Relaxed structures from a DFT study of the reaction PH3(g) → PH2* + H* (dissociative adsorption) at two neighbouring rebonded atoms at a step's foot (bare Si and bare Si) on clean Si(001)-2×1 with rebonded SB steps

They can include metastable forms and reference structures, such as a clean host or a free molecule. Learned potentials proposed many of the starting structures, and made any amorphous part.

A slab (H67PSi204), relaxed in r2SCAN+rVV10 with the first 128 atoms held:
272
Lattice="15.3748 0 0 0 30.7495 0 0 0 25" pbc="T T F"
H 1.922 0.789 6
H 5.766 0.789 6
H 9.609 0.789 6
H 13.453 0.789 6
H 1.922 3.055 6
H 5.766 3.055 6
H 9.609 3.055 6
H 13.453 3.055 6
H 1.922 4.633 6
H 5.766 4.633 6
H 9.609 4.633 6
H 13.453 4.633 6
H 1.922 6.899 6
H 5.766 6.899 6
H 9.609 6.899 6
H 13.453 6.899 6
H 1.922 8.476 6
H 5.766 8.476 6
H 9.609 8.476 6
H 13.453 8.476 6
H 1.922 10.742 6
H 5.766 10.742 6
H 9.609 10.742 6
H 13.453 10.742 6
H 1.922 12.32 6
H 5.766 12.32 6
H 9.609 12.32 6
H 13.453 12.32 6
H 1.922 14.586 6
H 5.766 14.586 6
H 9.609 14.586 6
H 13.453 14.586 6
H 1.922 16.164 6
H 5.766 16.164 6
H 9.609 16.164 6
H 13.453 16.164 6
H 1.922 18.43 6
H 5.766 18.43 6
H 9.609 18.43 6
H 13.453 18.43 6
H 1.922 20.007 6
H 5.766 20.007 6
H 9.609 20.007 6
H 13.453 20.007 6
H 1.922 22.273 6
H 5.766 22.273 6
H 9.609 22.273 6
H 13.453 22.273 6
H 1.922 23.851 6
H 5.766 23.851 6
H 9.609 23.851 6
H 13.453 23.851 6
H 1.922 26.117 6
H 5.766 26.117 6
H 9.609 26.117 6
H 13.453 26.117 6
H 1.922 27.695 6
H 5.766 27.695 6
H 9.609 27.695 6
H 13.453 27.695 6
H 1.922 29.961 6
H 5.766 29.961 6
H 9.609 29.961 6
H 13.453 29.961 6
Si 1.922 1.922 6.968
Si 5.766 1.922 6.968
Si 9.609 1.922 6.968
Si 13.453 1.922 6.968
Si 1.922 5.766 6.968
Si 5.766 5.766 6.968
Si 9.609 5.766 6.968
Si 13.453 5.766 6.968
Si 1.922 9.609 6.968
Si 5.766 9.609 6.968
Si 9.609 9.609 6.968
Si 13.453 9.609 6.968
Si 1.922 13.453 6.968
Si 5.766 13.453 6.968
Si 9.609 13.453 6.968
Si 13.453 13.453 6.968
Si 1.922 17.297 6.968
Si 5.766 17.297 6.968
Si 9.609 17.297 6.968
Si 13.453 17.297 6.968
Si 1.922 21.14 6.968
Si 5.766 21.14 6.968
Si 9.609 21.14 6.968
Si 13.453 21.14 6.968
Si 1.922 24.984 6.968
Si 5.766 24.984 6.968
Si 9.609 24.984 6.968
Si 13.453 24.984 6.968
Si 1.922 28.828 6.968
Si 5.766 28.828 6.968
Si 9.609 28.828 6.968
Si 13.453 28.828 6.968
Si 0 1.922 8.327
Si 3.844 1.922 8.327
Si 7.687 1.922 8.327
Si 11.531 1.922 8.327
Si 0 5.766 8.327
Si 3.844 5.766 8.327
Si 7.687 5.766 8.327
Si 11.531 5.766 8.327
Si 0 9.609 8.327
Si 3.844 9.609 8.327
Si 7.687 9.609 8.327
Si 11.531 9.609 8.327
Si 0 13.453 8.327
Si 3.844 13.453 8.327
Si 7.687 13.453 8.327
Si 11.531 13.453 8.327
Si 0 17.297 8.327
Si 3.844 17.297 8.327
Si 7.687 17.297 8.327
Si 11.531 17.297 8.327
Si 0 21.14 8.327
Si 3.844 21.14 8.327
Si 7.687 21.14 8.327
Si 11.531 21.14 8.327
Si 0 24.984 8.327
Si 3.844 24.984 8.327
Si 7.687 24.984 8.327
Si 11.531 24.984 8.327
Si 0 28.828 8.327
Si 3.844 28.828 8.327
Si 7.687 28.828 8.327
Si 11.531 28.828 8.327
Si 0 3.834 9.616
Si 7.688 3.834 9.616
Si 3.843 3.854 9.615
Si 11.531 3.854 9.613
Si 3.829 11.529 9.628
Si 7.632 11.519 9.612
Si 11.521 11.53 9.611
Si 15.333 11.519 9.612
Si 0.015 26.907 9.618
Si 3.891 26.922 9.619
Si 7.702 26.907 9.618
Si 11.579 26.922 9.618
Si 3.886 15.371 9.67
Si 7.685 15.375 9.677
Si 11.571 15.372 9.669
Si 15.371 15.374 9.678
Si 3.874 19.219 9.714
Si 7.656 19.215 9.714
Si 11.56 19.219 9.712
Si 15.341 19.216 9.713
Si 3.851 23.059 9.676
Si 7.652 23.063 9.671
Si 11.537 23.059 9.676
Si 15.34 23.063 9.671
Si 0.001 7.702 9.794
Si 3.845 7.716 9.788
Si 7.688 7.702 9.793
Si 11.532 7.714 9.783
Si 3.841 30.737 9.793
Si 7.686 30.724 9.784
Si 11.529 30.737 9.792
Si 15.373 30.724 9.784
Si 1.922 3.845 10.939
Si 5.765 3.844 10.939
Si 9.611 3.846 10.939
Si 13.451 3.847 10.938
Si 1.883 11.493 10.897
Si 9.568 11.48 10.855
Si 13.43 11.561 10.944
Si 1.955 26.945 10.889
Si 9.643 26.944 10.888
Si 5.729 11.561 10.981
Si 9.636 15.349 10.965
Si 1.95 15.355 10.963
Si 1.92 19.215 11.009
Si 9.609 19.21 11.011
Si 1.902 23.075 10.966
Si 9.588 23.074 10.967
Si 5.805 26.865 10.971
Si 13.492 26.868 10.97
Si 5.787 15.399 11.081
Si 13.472 15.396 11.081
Si 5.749 23.024 11.08
Si 13.437 23.023 11.08
Si 1.928 7.743 11.232
Si 9.617 7.746 11.225
Si 5.764 7.757 11.233
Si 13.448 7.762 11.227
Si 5.764 19.211 11.188
Si 13.448 19.21 11.185
Si 1.912 30.702 11.228
Si 5.769 30.686 11.227
Si 9.602 30.703 11.229
Si 13.455 30.689 11.227
Si 1.916 13.391 12.218
Si 9.604 13.365 12.184
Si 1.93 25.046 12.204
Si 9.618 25.045 12.204
Si 1.939 17.266 12.311
Si 9.629 17.262 12.32
Si 1.911 21.164 12.316
Si 9.597 21.159 12.315
Si 13.351 5.693 12.449
Si 5.796 13.442 12.369
Si 13.469 13.428 12.351
Si 5.737 24.982 12.358
Si 13.423 24.984 12.354
Si 1.813 2.01 12.457
Si 5.866 2.002 12.453
Si 9.505 2.012 12.459
Si 13.551 2.006 12.455
Si 2.029 5.682 12.457
Si 5.662 5.688 12.453
Si 9.716 5.687 12.452
Si 9.5 9.823 12.494
Si 13.561 9.843 12.52
Si 2.004 28.645 12.54
Si 9.693 28.644 12.538
Si 1.819 9.795 12.559
Si 5.882 9.811 12.578
Si 5.754 17.241 12.561
Si 13.44 17.243 12.56
Si 5.78 21.177 12.56
Si 13.467 21.174 12.557
Si 5.662 28.625 12.554
Si 13.349 28.627 12.553
Si 3.842 2.902 13.191
Si 11.53 2.907 13.204
Si -0.001 4.787 13.186
Si 7.688 4.789 13.185
Si 7.685 27.732 13.341
Si 15.372 27.735 13.346
Si 3.842 10.693 13.353
Si 11.517 10.639 13.487
Si 0.026 12.924 13.619
Si 7.736 12.911 13.611
Si 3.806 13.139 13.583
Si 11.475 13.144 13.571
Si 0.038 25.28 13.567
Si 7.728 25.279 13.571
Si 3.803 25.496 13.616
Si 11.493 25.498 13.615
Si 3.738 17.026 13.839
Si 11.429 17.031 13.846
Si 7.789 17.138 13.794
Si 0.102 17.163 13.787
Si 0.111 21.333 13.837
Si 3.749 21.284 13.797
Si 11.437 21.28 13.791
Si 7.798 21.355 13.838
Si 7.683 2.562 13.897
Si 15.369 2.56 13.901
Si 3.847 5.131 13.902
Si 11.535 5.148 13.904
Si 0.001 10.425 14.022
Si 7.738 10.417 14.031
Si 3.816 27.992 13.991
Si 11.504 27.993 13.99
Si 8.655 14.935 14.411
Si 0.937 14.95 14.404
Si 2.888 23.472 14.405
Si 10.584 23.474 14.406
Si 2.983 19.163 14.566
Si 10.714 19.169 14.617
Si 8.485 19.231 14.686
Si 0.758 19.229 14.781
Si 0.661 23.412 15.004
Si 8.357 23.423 15.024
Si 3.166 14.981 15.052
Si 10.876 14.982 15.065
P 11.475 9.755 15.6
H 11.436 8.346 15.651
H 10.385 10.118 16.411
H 12.586 10.054 16.408

A slab (H67PSi204), relaxed in r2SCAN+rVV10 with the first 128 atoms held:
272
Lattice="15.3748 0 0 0 30.7495 0 0 0 25" pbc="T T F"
H 1.922 0.789 6
H 5.766 0.789 6
H 9.609 0.789 6
H 13.453 0.789 6
H 1.922 3.055 6
H 5.766 3.055 6
H 9.609 3.055 6
H 13.453 3.055 6
H 1.922 4.633 6
H 5.766 4.633 6
H 9.609 4.633 6
H 13.453 4.633 6
H 1.922 6.899 6
H 5.766 6.899 6
H 9.609 6.899 6
H 13.453 6.899 6
H 1.922 8.476 6
H 5.766 8.476 6
H 9.609 8.476 6
H 13.453 8.476 6
H 1.922 10.742 6
H 5.766 10.742 6
H 9.609 10.742 6
H 13.453 10.742 6
H 1.922 12.32 6
H 5.766 12.32 6
H 9.609 12.32 6
H 13.453 12.32 6
H 1.922 14.586 6
H 5.766 14.586 6
H 9.609 14.586 6
H 13.453 14.586 6
H 1.922 16.164 6
H 5.766 16.164 6
H 9.609 16.164 6
H 13.453 16.164 6
H 1.922 18.43 6
H 5.766 18.43 6
H 9.609 18.43 6
H 13.453 18.43 6
H 1.922 20.007 6
H 5.766 20.007 6
H 9.609 20.007 6
H 13.453 20.007 6
H 1.922 22.273 6
H 5.766 22.273 6
H 9.609 22.273 6
H 13.453 22.273 6
H 1.922 23.851 6
H 5.766 23.851 6
H 9.609 23.851 6
H 13.453 23.851 6
H 1.922 26.117 6
H 5.766 26.117 6
H 9.609 26.117 6
H 13.453 26.117 6
H 1.922 27.695 6
H 5.766 27.695 6
H 9.609 27.695 6
H 13.453 27.695 6
H 1.922 29.961 6
H 5.766 29.961 6
H 9.609 29.961 6
H 13.453 29.961 6
Si 1.922 1.922 6.968
Si 5.766 1.922 6.968
Si 9.609 1.922 6.968
Si 13.453 1.922 6.968
Si 1.922 5.766 6.968
Si 5.766 5.766 6.968
Si 9.609 5.766 6.968
Si 13.453 5.766 6.968
Si 1.922 9.609 6.968
Si 5.766 9.609 6.968
Si 9.609 9.609 6.968
Si 13.453 9.609 6.968
Si 1.922 13.453 6.968
Si 5.766 13.453 6.968
Si 9.609 13.453 6.968
Si 13.453 13.453 6.968
Si 1.922 17.297 6.968
Si 5.766 17.297 6.968
Si 9.609 17.297 6.968
Si 13.453 17.297 6.968
Si 1.922 21.14 6.968
Si 5.766 21.14 6.968
Si 9.609 21.14 6.968
Si 13.453 21.14 6.968
Si 1.922 24.984 6.968
Si 5.766 24.984 6.968
Si 9.609 24.984 6.968
Si 13.453 24.984 6.968
Si 1.922 28.828 6.968
Si 5.766 28.828 6.968
Si 9.609 28.828 6.968
Si 13.453 28.828 6.968
Si 0 1.922 8.327
Si 3.844 1.922 8.327
Si 7.687 1.922 8.327
Si 11.531 1.922 8.327
Si 0 5.766 8.327
Si 3.844 5.766 8.327
Si 7.687 5.766 8.327
Si 11.531 5.766 8.327
Si 0 9.609 8.327
Si 3.844 9.609 8.327
Si 7.687 9.609 8.327
Si 11.531 9.609 8.327
Si 0 13.453 8.327
Si 3.844 13.453 8.327
Si 7.687 13.453 8.327
Si 11.531 13.453 8.327
Si 0 17.297 8.327
Si 3.844 17.297 8.327
Si 7.687 17.297 8.327
Si 11.531 17.297 8.327
Si 0 21.14 8.327
Si 3.844 21.14 8.327
Si 7.687 21.14 8.327
Si 11.531 21.14 8.327
Si 0 24.984 8.327
Si 3.844 24.984 8.327
Si 7.687 24.984 8.327
Si 11.531 24.984 8.327
Si 0 28.828 8.327
Si 3.844 28.828 8.327
Si 7.687 28.828 8.327
Si 11.531 28.828 8.327
Si 3.834 3.847 9.618
Si 7.686 3.842 9.617
Si 11.536 3.847 9.618
Si 15.373 3.832 9.619
Si 0.011 11.529 9.628
Si 3.883 11.519 9.611
Si 7.695 11.53 9.61
Si 11.582 11.519 9.611
Si 0.012 26.908 9.618
Si 3.889 26.923 9.618
Si 7.699 26.908 9.618
Si 11.578 26.923 9.618
Si 3.856 15.373 9.676
Si 7.653 15.372 9.671
Si 11.54 15.374 9.675
Si 15.34 15.372 9.673
Si 3.874 19.217 9.717
Si 7.655 19.218 9.711
Si 11.559 19.217 9.717
Si 15.341 19.218 9.711
Si 3.853 23.06 9.674
Si 7.654 23.063 9.673
Si 11.54 23.06 9.674
Si 15.341 23.063 9.672
Si 3.847 7.71 9.788
Si 7.685 7.709 9.796
Si 11.523 7.709 9.787
Si 15.372 7.71 9.797
Si 3.832 30.737 9.787
Si 7.685 30.729 9.778
Si 11.536 30.737 9.787
Si 15.372 30.727 9.787
Si 1.916 3.85 10.948
Si 5.76 3.911 10.933
Si 9.611 3.908 10.933
Si 13.455 3.85 10.949
Si 1.957 11.489 10.897
Si 9.647 11.475 10.855
Si 5.786 11.561 10.943
Si 1.953 26.947 10.886
Si 9.642 26.945 10.884
Si 13.485 11.562 10.979
Si 9.593 15.344 10.964
Si 1.907 15.351 10.963
Si 1.915 19.215 11.011
Si 9.602 19.21 11.013
Si 1.907 23.079 10.965
Si 9.594 23.077 10.965
Si 5.801 26.866 10.969
Si 13.49 26.868 10.971
Si 5.752 15.396 11.083
Si 13.435 15.402 11.081
Si 5.748 23.024 11.081
Si 13.436 23.025 11.081
Si 1.924 7.75 11.228
Si 9.606 7.732 11.237
Si 5.762 7.75 11.238
Si 13.443 7.764 11.228
Si 5.768 19.212 11.186
Si 13.453 19.213 11.186
Si 1.912 30.707 11.237
Si 5.764 30.67 11.209
Si 9.602 30.684 11.212
Si 13.455 30.692 11.235
Si 1.927 13.386 12.215
Si 9.611 13.359 12.185
Si 9.615 25.049 12.202
Si 1.927 25.05 12.203
Si 1.9 17.261 12.311
Si 9.584 17.255 12.315
Si 1.901 21.167 12.313
Si 9.589 21.164 12.313
Si 5.754 1.998 12.418
Si 9.614 2.005 12.421
Si 5.745 13.427 12.352
Si 13.414 13.444 12.365
Si 5.732 24.984 12.358
Si 13.42 24.985 12.358
Si 1.803 2.016 12.474
Si 13.564 2.008 12.472
Si 2.019 5.696 12.457
Si 5.749 5.686 12.47
Si 9.621 5.676 12.472
Si 13.351 5.703 12.455
Si 5.655 9.841 12.515
Si 9.714 9.818 12.491
Si 2 28.644 12.539
Si 9.691 28.638 12.54
Si 2.025 9.796 12.56
Si 13.328 9.813 12.577
Si 5.777 17.245 12.558
Si 13.459 17.247 12.559
Si 5.774 21.177 12.558
Si 13.461 21.177 12.559
Si 5.657 28.621 12.556
Si 13.348 28.626 12.555
Si 3.792 2.992 13.192
Si 11.58 2.991 13.192
Si 7.682 3.071 13.184
Si 15.371 4.803 13.193
Si 7.681 27.731 13.347
Si 15.369 27.732 13.348
Si 15.371 10.689 13.356
Si 7.697 10.632 13.492
Si 3.814 12.907 13.617
Si 11.479 12.902 13.61
Si 0.031 13.147 13.574
Si 7.739 13.148 13.575
Si 0.037 25.277 13.571
Si 7.724 25.276 13.569
Si 3.8 25.503 13.615
Si 11.487 25.502 13.615
Si 7.683 5.274 13.816
Si 0.104 17.092 13.835
Si 3.744 17.11 13.793
Si 7.791 17.084 13.843
Si 11.427 17.103 13.799
Si 0.105 21.325 13.836
Si 3.743 21.304 13.799
Si 7.793 21.323 13.836
Si 11.429 21.302 13.8
Si 15.37 2.573 13.915
Si 3.868 5.201 13.868
Si 11.505 5.201 13.867
Si 3.844 10.419 14.019
Si 11.475 10.414 14.029
Si 3.81 27.996 13.992
Si 11.504 27.995 13.992
Si 2.881 14.921 14.397
Si 10.544 14.918 14.405
Si 2.874 23.486 14.404
Si 10.561 23.485 14.403
Si 2.906 19.206 14.536
Si 10.593 19.202 14.537
Si 0.685 19.209 14.812
Si 8.371 19.207 14.809
Si 0.656 15.011 15.021
Si 8.329 15.008 15.047
Si 0.652 23.41 15.016
Si 8.339 23.41 15.015
H 7.75 8.247 15.521
P 7.741 9.657 15.565
H 6.649 9.929 16.41
H 8.852 9.944 16.379

A slab (H67PSi204), relaxed in r2SCAN+rVV10 with the first 128 atoms held:
272
Lattice="15.3748 0 0 0 30.7495 0 0 0 25" pbc="T T F"
H 1.922 0.789 6
H 5.766 0.789 6
H 9.609 0.789 6
H 13.453 0.789 6
H 1.922 3.055 6
H 5.766 3.055 6
H 9.609 3.055 6
H 13.453 3.055 6
H 1.922 4.633 6
H 5.766 4.633 6
H 9.609 4.633 6
H 13.453 4.633 6
H 1.922 6.899 6
H 5.766 6.899 6
H 9.609 6.899 6
H 13.453 6.899 6
H 1.922 8.476 6
H 5.766 8.476 6
H 9.609 8.476 6
H 13.453 8.476 6
H 1.922 10.742 6
H 5.766 10.742 6
H 9.609 10.742 6
H 13.453 10.742 6
H 1.922 12.32 6
H 5.766 12.32 6
H 9.609 12.32 6
H 13.453 12.32 6
H 1.922 14.586 6
H 5.766 14.586 6
H 9.609 14.586 6
H 13.453 14.586 6
H 1.922 16.164 6
H 5.766 16.164 6
H 9.609 16.164 6
H 13.453 16.164 6
H 1.922 18.43 6
H 5.766 18.43 6
H 9.609 18.43 6
H 13.453 18.43 6
H 1.922 20.007 6
H 5.766 20.007 6
H 9.609 20.007 6
H 13.453 20.007 6
H 1.922 22.273 6
H 5.766 22.273 6
H 9.609 22.273 6
H 13.453 22.273 6
H 1.922 23.851 6
H 5.766 23.851 6
H 9.609 23.851 6
H 13.453 23.851 6
H 1.922 26.117 6
H 5.766 26.117 6
H 9.609 26.117 6
H 13.453 26.117 6
H 1.922 27.695 6
H 5.766 27.695 6
H 9.609 27.695 6
H 13.453 27.695 6
H 1.922 29.961 6
H 5.766 29.961 6
H 9.609 29.961 6
H 13.453 29.961 6
Si 1.922 1.922 6.968
Si 5.766 1.922 6.968
Si 9.609 1.922 6.968
Si 13.453 1.922 6.968
Si 1.922 5.766 6.968
Si 5.766 5.766 6.968
Si 9.609 5.766 6.968
Si 13.453 5.766 6.968
Si 1.922 9.609 6.968
Si 5.766 9.609 6.968
Si 9.609 9.609 6.968
Si 13.453 9.609 6.968
Si 1.922 13.453 6.968
Si 5.766 13.453 6.968
Si 9.609 13.453 6.968
Si 13.453 13.453 6.968
Si 1.922 17.297 6.968
Si 5.766 17.297 6.968
Si 9.609 17.297 6.968
Si 13.453 17.297 6.968
Si 1.922 21.14 6.968
Si 5.766 21.14 6.968
Si 9.609 21.14 6.968
Si 13.453 21.14 6.968
Si 1.922 24.984 6.968
Si 5.766 24.984 6.968
Si 9.609 24.984 6.968
Si 13.453 24.984 6.968
Si 1.922 28.828 6.968
Si 5.766 28.828 6.968
Si 9.609 28.828 6.968
Si 13.453 28.828 6.968
Si 0 1.922 8.327
Si 3.844 1.922 8.327
Si 7.687 1.922 8.327
Si 11.531 1.922 8.327
Si 0 5.766 8.327
Si 3.844 5.766 8.327
Si 7.687 5.766 8.327
Si 11.531 5.766 8.327
Si 0 9.609 8.327
Si 3.844 9.609 8.327
Si 7.687 9.609 8.327
Si 11.531 9.609 8.327
Si 0 13.453 8.327
Si 3.844 13.453 8.327
Si 7.687 13.453 8.327
Si 11.531 13.453 8.327
Si 0 17.297 8.327
Si 3.844 17.297 8.327
Si 7.687 17.297 8.327
Si 11.531 17.297 8.327
Si 0 21.14 8.327
Si 3.844 21.14 8.327
Si 7.687 21.14 8.327
Si 11.531 21.14 8.327
Si 0 24.984 8.327
Si 3.844 24.984 8.327
Si 7.687 24.984 8.327
Si 11.531 24.984 8.327
Si 0 28.828 8.327
Si 3.844 28.828 8.327
Si 7.687 28.828 8.327
Si 11.531 28.828 8.327
Si -0.001 3.834 9.616
Si 7.686 3.834 9.616
Si 3.842 3.854 9.614
Si 11.53 3.854 9.615
Si 0.011 11.528 9.628
Si 3.882 11.518 9.611
Si 7.694 11.529 9.612
Si 11.583 11.518 9.611
Si 0.012 26.908 9.618
Si 3.891 26.923 9.618
Si 7.7 26.907 9.618
Si 11.578 26.923 9.619
Si 3.854 15.374 9.674
Si 7.653 15.373 9.671
Si 11.542 15.375 9.673
Si 15.34 15.372 9.672
Si 3.874 19.218 9.717
Si 7.655 19.218 9.711
Si 11.559 19.217 9.717
Si 15.341 19.218 9.71
Si 3.853 23.06 9.675
Si 7.653 23.062 9.673
Si 11.54 23.06 9.674
Si 15.341 23.063 9.671
Si 3.841 7.711 9.784
Si 7.685 7.706 9.796
Si 11.528 7.71 9.783
Si 15.372 7.707 9.8
Si 3.84 30.736 9.793
Si 7.685 30.724 9.783
Si 11.527 30.736 9.793
Si 15.372 30.724 9.783
Si 1.921 3.845 10.94
Si 5.763 3.845 10.939
Si 9.608 3.844 10.939
Si 13.451 3.845 10.939
Si 1.956 11.486 10.897
Si 9.648 11.472 10.854
Si 5.784 11.56 10.944
Si 1.954 26.945 10.886
Si 9.641 26.945 10.887
Si 13.485 11.559 10.98
Si 9.595 15.347 10.962
Si 1.906 15.351 10.964
Si 1.915 19.216 11.01
Si 9.602 19.211 11.013
Si 1.906 23.078 10.965
Si 9.594 23.077 10.966
Si 5.802 26.866 10.971
Si 13.49 26.868 10.971
Si 5.749 15.4 11.081
Si 13.436 15.401 11.081
Si 5.748 23.024 11.082
Si 13.435 23.025 11.078
Si 1.926 7.741 11.234
Si 9.611 7.743 11.23
Si 5.758 7.761 11.231
Si 13.442 7.755 11.234
Si 5.768 19.214 11.187
Si 13.454 19.213 11.184
Si 1.911 30.702 11.228
Si 5.767 30.687 11.226
Si 9.598 30.701 11.228
Si 13.455 30.687 11.226
Si 1.926 13.385 12.214
Si 9.616 13.361 12.177
Si 1.924 25.049 12.203
Si 9.615 25.049 12.204
Si 5.74 13.431 12.347
Si 1.899 17.262 12.31
Si 9.586 17.256 12.315
Si 1.9 21.166 12.313
Si 9.589 21.165 12.313
Si 13.415 13.443 12.364
Si 5.733 24.983 12.359
Si 13.42 24.985 12.355
Si 1.812 2.01 12.457
Si 5.864 2.002 12.453
Si 9.5 2.009 12.457
Si 13.553 2.003 12.453
Si 2.029 5.68 12.458
Si 5.655 5.69 12.453
Si 9.717 5.682 12.455
Si 13.343 5.687 12.455
Si 5.649 9.844 12.526
Si 9.721 9.822 12.5
Si 1.997 28.644 12.537
Si 9.688 28.643 12.539
Si 2.025 9.793 12.561
Si 13.329 9.81 12.578
Si 5.775 17.247 12.56
Si 13.459 17.246 12.557
Si 5.773 21.177 12.562
Si 13.461 21.178 12.555
Si 5.661 28.626 12.553
Si 13.348 28.627 12.554
Si 3.84 2.901 13.194
Si 11.528 2.9 13.194
Si 7.684 4.786 13.178
Si 15.371 4.789 13.187
Si 7.681 27.732 13.347
Si 15.367 27.732 13.348
Si 15.371 10.688 13.355
Si 7.698 10.644 13.482
Si 3.813 12.91 13.617
Si 11.478 12.903 13.609
Si 0.031 13.145 13.575
Si 7.74 13.157 13.557
Si 0.034 25.277 13.57
Si 7.725 25.277 13.571
Si 3.799 25.502 13.615
Si 11.49 25.505 13.614
Si 0.103 17.092 13.833
Si 3.74 17.115 13.794
Si 7.792 17.088 13.843
Si 11.429 17.106 13.797
Si 0.102 21.331 13.834
Si 3.74 21.307 13.801
Si 7.794 21.326 13.838
Si 11.433 21.305 13.796
Si 7.681 2.561 13.898
Si 15.368 2.56 13.901
Si 3.845 5.132 13.908
Si 11.53 5.131 13.907
Si 3.838 10.422 14.028
Si 11.48 10.416 14.036
Si 3.812 27.993 13.982
Si 11.501 27.998 13.989
Si 2.877 14.925 14.395
Si 10.547 14.921 14.403
Si 2.866 23.489 14.404
Si 10.571 23.488 14.406
Si 2.898 19.209 14.537
Si 10.604 19.206 14.54
Si 0.676 19.211 14.806
Si 8.382 19.209 14.804
Si 0.653 15.011 15.021
Si 8.331 15.008 15.038
Si 0.644 23.413 15.021
Si 8.347 23.411 15.013
P 7.748 9.92 15.655
H 7.794 8.53 15.873
H 6.639 10.3 16.431
H 8.84 10.371 16.418
